Relaxed structures from a DFT study of Al(N(CH3)3) adsorbed on Al-terminated RuAl(100)

They can include metastable forms and reference structures, such as a clean host or a free molecule. Learned potentials proposed many of the starting structures, and made any amorphous part.

A slab (Al49C3H9NRu36), relaxed in rev-vdW-DF2 with the first 48 atoms held:
98
Lattice="10.7907 0 0 -4.1503 9.9606 0 0 0 27.5" pbc="T T F"
Al 0 0 6
Al 4.15 0.83 6
Al 8.3 1.66 6
Al 1.66 2.49 6
Al 5.81 3.32 6
Al -0.83 4.15 6
Al 3.32 4.98 6
Al 7.471 5.81 6
Al 0.83 6.64 6
Al 4.98 7.471 6
Al -1.66 8.3 6
Al 2.49 9.131 6
Ru 2.075 0.415 7.496
Ru 6.225 1.245 7.496
Ru -0.415 2.075 7.496
Ru 3.735 2.905 7.496
Ru 7.886 3.735 7.496
Ru 1.245 4.565 7.496
Ru 5.395 5.395 7.496
Ru -1.245 6.225 7.496
Ru 2.905 7.056 7.496
Ru 7.055 7.886 7.496
Ru 0.415 8.716 7.496
Ru 4.565 9.546 7.496
Al 0 0 8.993
Al 4.15 0.83 8.993
Al 8.3 1.66 8.993
Al 1.66 2.49 8.993
Al 5.81 3.32 8.993
Al -0.83 4.15 8.993
Al 3.32 4.98 8.993
Al 7.471 5.81 8.993
Al 0.83 6.64 8.993
Al 4.98 7.471 8.993
Al -1.66 8.3 8.993
Al 2.49 9.131 8.993
Ru 2.075 0.415 10.489
Ru 6.225 1.245 10.489
Ru -0.415 2.075 10.489
Ru 3.735 2.905 10.489
Ru 7.886 3.735 10.489
Ru 1.245 4.565 10.489
Ru 5.395 5.395 10.489
Ru -1.245 6.225 10.489
Ru 2.905 7.056 10.489
Ru 7.055 7.886 10.489
Ru 0.415 8.716 10.489
Ru 4.565 9.546 10.489
Al 4.147 0.821 11.983
Al 8.299 1.665 11.973
Al 1.67 2.452 11.966
Al 5.816 3.322 11.979
Al -0.864 4.146 11.963
Al 3.365 4.987 11.96
Al 7.462 5.807 11.978
Al 0.82 6.681 11.965
Al 4.975 7.466 11.976
Al -1.662 8.318 11.98
Al 2.485 9.123 11.977
Al -4.144 9.958 11.974
Ru 1.258 4.571 13.331
Ru 6.226 1.242 13.531
Ru -0.4 2.088 13.51
Ru 3.715 2.919 13.529
Ru -1.234 6.227 13.508
Ru 2.879 7.018 13.536
Ru 7.053 7.886 13.54
Ru 4.566 9.546 13.535
Ru 2.069 0.446 13.576
Ru 7.907 3.742 13.565
Ru 5.378 5.388 13.56
Ru 0.414 8.688 13.574
Al -0.002 0.014 14.801
Al 4.153 0.836 14.795
Al 8.314 1.666 14.793
Al 5.805 3.316 14.795
Al 7.475 5.811 14.794
Al 4.957 7.462 14.788
Al -1.664 8.303 14.803
Al 2.492 9.11 14.788
Al 1.639 2.581 14.93
Al -0.731 4.175 14.853
Al 3.27 4.96 14.922
Al 0.826 6.559 14.946
Al 1.262 4.587 16.734
H -1.646 4.723 17.961
H -0.676 2.535 18.106
H -0.746 6.149 18.537
N 0.276 4.311 18.728
C -0.973 5.094 18.748
H 0.924 2.306 18.855
C -0.013 2.877 18.914
H 1.433 5.853 19.578
H 2.141 4.221 19.707
H -1.472 5.009 19.731
C 1.205 4.794 19.762
H -0.496 2.698 19.892
H 0.767 4.683 20.771

A slab (Al49C3H9NRu36), relaxed in rev-vdW-DF2 with the first 48 atoms held:
98
Lattice="10.7907 0 0 -4.1503 9.9606 0 0 0 27.5" pbc="T T F"
Al 0 0 6
Al 4.15 0.83 6
Al 8.3 1.66 6
Al 1.66 2.49 6
Al 5.81 3.32 6
Al -0.83 4.15 6
Al 3.32 4.98 6
Al 7.471 5.81 6
Al 0.83 6.64 6
Al 4.98 7.471 6
Al -1.66 8.3 6
Al 2.49 9.131 6
Ru 2.075 0.415 7.496
Ru 6.225 1.245 7.496
Ru -0.415 2.075 7.496
Ru 3.735 2.905 7.496
Ru 7.886 3.735 7.496
Ru 1.245 4.565 7.496
Ru 5.395 5.395 7.496
Ru -1.245 6.225 7.496
Ru 2.905 7.056 7.496
Ru 7.055 7.886 7.496
Ru 0.415 8.716 7.496
Ru 4.565 9.546 7.496
Al 0 0 8.993
Al 4.15 0.83 8.993
Al 8.3 1.66 8.993
Al 1.66 2.49 8.993
Al 5.81 3.32 8.993
Al -0.83 4.15 8.993
Al 3.32 4.98 8.993
Al 7.471 5.81 8.993
Al 0.83 6.64 8.993
Al 4.98 7.471 8.993
Al -1.66 8.3 8.993
Al 2.49 9.131 8.993
Ru 2.075 0.415 10.489
Ru 6.225 1.245 10.489
Ru -0.415 2.075 10.489
Ru 3.735 2.905 10.489
Ru 7.886 3.735 10.489
Ru 1.245 4.565 10.489
Ru 5.395 5.395 10.489
Ru -1.245 6.225 10.489
Ru 2.905 7.056 10.489
Ru 7.055 7.886 10.489
Ru 0.415 8.716 10.489
Ru 4.565 9.546 10.489
Al 0.005 0 11.972
Al 4.15 0.822 11.978
Al 8.295 1.665 11.973
Al 1.67 2.458 11.963
Al 5.826 3.326 11.981
Al -0.87 4.146 11.966
Al 3.36 4.985 11.965
Al 7.465 5.804 11.984
Al 0.817 6.683 11.961
Al 4.978 7.463 11.976
Al -1.659 8.304 11.981
Al 2.487 9.127 11.975
Ru 1.242 4.578 13.332
Ru 6.226 1.244 13.541
Ru -0.408 2.094 13.507
Ru 3.732 2.916 13.511
Ru -1.22 6.207 13.539
Ru 2.884 7.022 13.527
Ru 7.054 7.885 13.53
Ru 4.566 9.547 13.534
Ru 2.073 0.436 13.564
Ru 7.915 3.741 13.575
Ru 5.369 5.384 13.576
Ru 0.416 8.698 13.559
Al 0 0.015 14.791
Al 4.148 0.834 14.796
Al 8.316 1.664 14.8
Al 5.815 3.319 14.804
Al 7.474 5.814 14.795
Al 4.962 7.465 14.788
Al -1.661 8.293 14.795
Al 2.492 9.107 14.788
Al 1.645 2.588 14.854
Al -0.744 4.154 14.943
Al 3.236 4.951 14.936
Al 0.841 6.589 14.918
Al 1.241 4.582 16.738
H 0.807 1.727 17.991
H 3.108 2.405 18.022
H -0.455 2.791 18.661
N 1.503 3.576 18.728
H 3.577 3.971 18.73
C 0.575 2.434 18.801
C 2.898 3.113 18.837
H 0.166 4.916 19.656
H 1.878 5.42 19.681
H 0.663 1.92 19.776
H 3.072 2.62 19.811
C 1.199 4.561 19.779
H 1.316 4.115 20.785

A slab (Al49C3H9NRu36), relaxed in rev-vdW-DF2 with the first 48 atoms held:
98
Lattice="10.7907 0 0 -4.1503 9.9606 0 0 0 27.5" pbc="T T F"
Al 0 0 6
Al 4.15 0.83 6
Al 8.3 1.66 6
Al 1.66 2.49 6
Al 5.81 3.32 6
Al -0.83 4.15 6
Al 3.32 4.98 6
Al 7.471 5.81 6
Al 0.83 6.64 6
Al 4.98 7.471 6
Al -1.66 8.3 6
Al 2.49 9.131 6
Ru 2.075 0.415 7.496
Ru 6.225 1.245 7.496
Ru -0.415 2.075 7.496
Ru 3.735 2.905 7.496
Ru 7.886 3.735 7.496
Ru 1.245 4.565 7.496
Ru 5.395 5.395 7.496
Ru -1.245 6.225 7.496
Ru 2.905 7.056 7.496
Ru 7.055 7.886 7.496
Ru 0.415 8.716 7.496
Ru 4.565 9.546 7.496
Al 0 0 8.993
Al 4.15 0.83 8.993
Al 8.3 1.66 8.993
Al 1.66 2.49 8.993
Al 5.81 3.32 8.993
Al -0.83 4.15 8.993
Al 3.32 4.98 8.993
Al 7.471 5.81 8.993
Al 0.83 6.64 8.993
Al 4.98 7.471 8.993
Al -1.66 8.3 8.993
Al 2.49 9.131 8.993
Ru 2.075 0.415 10.489
Ru 6.225 1.245 10.489
Ru -0.415 2.075 10.489
Ru 3.735 2.905 10.489
Ru 7.886 3.735 10.489
Ru 1.245 4.565 10.489
Ru 5.395 5.395 10.489
Ru -1.245 6.225 10.489
Ru 2.905 7.056 10.489
Ru 7.055 7.886 10.489
Ru 0.415 8.716 10.489
Ru 4.565 9.546 10.489
Al -0.001 0.005 11.973
Al 4.16 0.792 11.966
Al 8.308 1.663 11.98
Al 1.625 2.485 11.964
Al 5.855 3.327 11.961
Al -0.838 4.146 11.979
Al 3.31 5.022 11.964
Al 7.465 5.806 11.977
Al 0.829 6.657 11.981
Al 4.976 7.463 11.977
Al -1.654 8.299 11.974
Al 2.487 9.121 11.982
Ru 3.748 2.912 13.33
Ru 2.09 0.43 13.512
Ru 6.207 1.259 13.524
Ru 1.256 4.565 13.509
Ru 5.369 5.357 13.536
Ru -1.247 6.226 13.539
Ru 7.056 7.886 13.535
Ru 4.566 9.543 13.532
Ru -0.392 2.082 13.566
Ru 7.868 3.727 13.562
Ru 2.904 7.029 13.573
Ru 0.41 8.746 13.576
Al 0.014 0.006 14.794
Al 8.295 1.655 14.796
Al -0.825 4.151 14.795
Al 7.448 5.802 14.788
Al 0.826 6.642 14.803
Al 4.982 7.449 14.788
Al -1.662 8.315 14.8
Al 2.492 9.137 14.795
Al 4.131 0.922 14.928
Al 1.759 2.516 14.866
Al 5.757 3.296 14.926
Al 3.316 4.899 14.944
Al 3.755 2.925 16.73
H 1.756 0.956 18.113
H 0.955 3.222 18.101
H 1.979 4.541 18.72
H 3.373 0.577 18.758
N 2.868 2.627 18.76
C 2.485 1.21 18.896
C 1.682 3.495 18.879
H 4.768 2.355 19.632
H 4.179 4.039 19.613
C 3.882 2.992 19.763
H 2.043 1.018 19.892
H 1.216 3.386 19.876
H 3.487 2.866 20.788

A slab (Al49C3H9NRu36), relaxed in rev-vdW-DF2 with the first 48 atoms held:
98
Lattice="10.7907 0 0 -4.1503 9.9606 0 0 0 27.5" pbc="T T F"
Al 0 0 6
Al 4.15 0.83 6
Al 8.3 1.66 6
Al 1.66 2.49 6
Al 5.81 3.32 6
Al -0.83 4.15 6
Al 3.32 4.98 6
Al 7.471 5.81 6
Al 0.83 6.64 6
Al 4.98 7.471 6
Al -1.66 8.3 6
Al 2.49 9.131 6
Ru 2.075 0.415 7.496
Ru 6.225 1.245 7.496
Ru -0.415 2.075 7.496
Ru 3.735 2.905 7.496
Ru 7.886 3.735 7.496
Ru 1.245 4.565 7.496
Ru 5.395 5.395 7.496
Ru -1.245 6.225 7.496
Ru 2.905 7.056 7.496
Ru 7.055 7.886 7.496
Ru 0.415 8.716 7.496
Ru 4.565 9.546 7.496
Al 0 0 8.993
Al 4.15 0.83 8.993
Al 8.3 1.66 8.993
Al 1.66 2.49 8.993
Al 5.81 3.32 8.993
Al -0.83 4.15 8.993
Al 3.32 4.98 8.993
Al 7.471 5.81 8.993
Al 0.83 6.64 8.993
Al 4.98 7.471 8.993
Al -1.66 8.3 8.993
Al 2.49 9.131 8.993
Ru 2.075 0.415 10.489
Ru 6.225 1.245 10.489
Ru -0.415 2.075 10.489
Ru 3.735 2.905 10.489
Ru 7.886 3.735 10.489
Ru 1.245 4.565 10.489
Ru 5.395 5.395 10.489
Ru -1.245 6.225 10.489
Ru 2.905 7.056 10.489
Ru 7.055 7.886 10.489
Ru 0.415 8.716 10.489
Ru 4.565 9.546 10.489
Al 4.141 0.872 11.964
Al 8.294 1.654 11.978
Al 1.659 2.508 11.98
Al 5.805 3.311 11.979
Al -0.824 4.149 11.974
Al 3.318 4.968 11.981
Al 7.47 5.816 11.974
Al 0.839 6.603 11.966
Al 4.991 7.474 11.979
Al -1.695 8.294 11.965
Al 2.536 9.139 11.961
Al 6.632 9.955 11.979
Ru 0.428 8.724 13.331
Ru 2.087 0.416 13.505
Ru 6.196 1.204 13.542
Ru -0.417 2.075 13.538
Ru 7.885 3.736 13.533
Ru 5.398 5.392 13.532
Ru -1.23 6.241 13.515
Ru 2.891 7.067 13.516
Ru 3.734 2.876 13.577
Ru 1.239 4.593 13.575
Ru 7.08 7.892 13.571
Ru 4.548 9.537 13.564
Al 0.008 0.002 14.795
Al 8.278 1.652 14.788
Al 1.655 2.489 14.805
Al 5.812 3.298 14.79
Al -0.833 4.163 14.8
Al 3.322 4.987 14.791
Al 7.485 5.814 14.796
Al 4.975 7.465 14.797
Al 0.817 6.735 14.915
Al -1.56 8.331 14.871
Al 2.437 9.101 14.926
Al 4.141 0.749 14.95
Al 0.434 8.733 16.733
H -1.52 6.648 18.027
H -2.32 8.905 18.216
H 0.118 6.225 18.583
C -0.765 6.843 18.802
N -0.387 8.267 18.764
H 2.873 0.215 18.903
C -1.568 9.119 18.989
H 1.541 7.932 19.548
H 0.951 9.611 19.687
H -1.171 6.572 19.795
C 0.66 8.554 19.76
H -2.001 8.934 19.99
H 0.299 8.343 20.784
